Crystal record: Rb6O2ClBr (Cmmm)

Rb6O2ClBr was built from K6O2ClBr (Cmmm; itself a constructed crystal) by replacing K by Rb.

How was it computed?
The geometry is from r2SCAN (VASP, 520 eV cutoff) under symmetry constraints. Values from the hybrid HSE06 (VASP) follow a separate relaxation.

Computing times, on virtual CPUs of a shared Intel Xeon server
Method | k-points | One run
r2SCAN (VASP) | 4×4×5 | 4 min on 2 CPUs
LAK (VASP) | 4×4×5 | 12 min on 1 CPU
TASK (VASP) | 4×4×5 | 5 min on 1 CPU
HSE06 (VASP) | 3×3×4 | 17 min on 16 CPUs
DD-PBE0 (VASP) | 2×2×3 | 2 min on 6 CPUs
One run is the wall time to compute the 10-atom cell from scratch, at fixed geometry with those k-points, plus any analysis of its bands, orbitals and charges, which differs between methods. One run of DD-PBE0 (VASP) leaves out the run for its permittivity. Semilocal runs correct the energies, forces and stresses of HSE06 (VASP) for a coarse k-mesh, and a single run's time leaves them out.

The formation energy's elemental references include the Br2 molecule. The HSE06 k-mesh is coarse, which can put its gap about 0.05 eV off.

Where are the atoms?
The crystal is orthorhombic (Cmmm). Its primitive cell in JSON:
{"lattice_angstrom": [[5.3441, -5.3488, 0.0], [5.3441, 5.3488, 0.0], [0.0, 0.0, 5.5979]], "species": ["O", "O", "Cl", "Rb", "Rb", "Rb", "Rb", "Rb", "Rb", "Br"], "fractional": [[0.0, 0.5, 0.5], [0.5, 0.0, 0.5], [0.5, 0.5, 0.0], [0.0, 0.5, 0.0], [0.5, 0.0, 0.0], [0.3133, 0.3133, 0.5], [0.6867, 0.6867, 0.5], [0.8071, 0.1929, 0.5], [0.1929, 0.8071, 0.5], [0.0, 0.0, 0.0]]}

What does the calculation predict?
Band gap (eV): r2SCAN gives 0.99, HSE06 gives 1.74
Formation energy (eV/atom): r2SCAN gives −1.505, HSE06 gives −1.332
Volume per atom (Å³): r2SCAN gives 32.00, HSE06 gives 32.60
Harmonic-mean electron mass (m_e): r2SCAN gives 0.376

In r2SCAN the gap is direct; the valence edge is mainly O p. TASK in the program VASP disagrees on the band gap, giving 3.15 eV. The hybrid DD-PBE0 in the program VASP disagrees on the band gap, giving 2.96 eV.

What is known of its stability?
At 0 K, the machine-learned potential MACE-MPA-0 finds a vibration that is very soft or unstable.